Relaxed structures from a DFT study of a free-standing 0.95 nm thick (11-20) film of Ru (P63/mmc); 7 atomic layers

They can include metastable forms, forms that only their symmetry keeps from distorting, and reference structures, such as a clean host or a free molecule. Many lattices were held, and may come from another functional.

A film (14 Ru atoms), relaxed in PBEsol:
14
Lattice="4.2646 0 0 0 4.6915 0 0 0 23.1" pbc="T T F"
Ru 3.198 0.739 7.625
Ru 1.066 3.953 7.625
Ru 1.066 1.612 8.869
Ru 3.198 3.08 8.869
Ru 3.198 0.771 10.196
Ru 1.066 3.921 10.196
Ru 1.066 1.57 11.55
Ru 3.198 3.122 11.55
Ru 3.198 0.771 12.904
Ru 1.066 3.921 12.904
Ru 1.066 1.612 14.231
Ru 3.198 3.08 14.231
Ru 3.198 0.739 15.475
Ru 1.066 3.953 15.475

A film (14 Ru atoms), relaxed in r2SCAN:
14
Lattice="4.2646 0 0 0 4.6915 0 0 0 23.1" pbc="T T F"
Ru 3.198 0.747 7.581
Ru 1.066 3.945 7.581
Ru 1.066 1.615 8.843
Ru 3.198 3.076 8.843
Ru 3.198 0.771 10.178
Ru 1.066 3.921 10.178
Ru 1.066 1.571 11.55
Ru 3.198 3.121 11.55
Ru 3.198 0.771 12.922
Ru 1.066 3.921 12.922
Ru 1.066 1.615 14.257
Ru 3.198 3.076 14.257
Ru 3.198 0.747 15.519
Ru 1.066 3.945 15.519

A film (14 Ru atoms, net moment 4.7 μB), relaxed in r2SCAN:
14
Lattice="4.2646 0 0 0 4.6915 0 0 0 23.1" pbc="T T F"
Ru 3.198 0.766 7.582
Ru 1.066 3.925 7.582
Ru 1.066 1.595 8.841
Ru 3.198 3.096 8.841
Ru 3.198 0.78 10.181
Ru 1.066 3.912 10.181
Ru 1.066 1.573 11.55
Ru 3.198 3.118 11.55
Ru 3.198 0.78 12.919
Ru 1.066 3.912 12.919
Ru 1.066 1.595 14.259
Ru 3.198 3.096 14.259
Ru 3.198 0.766 15.518
Ru 1.066 3.925 15.518
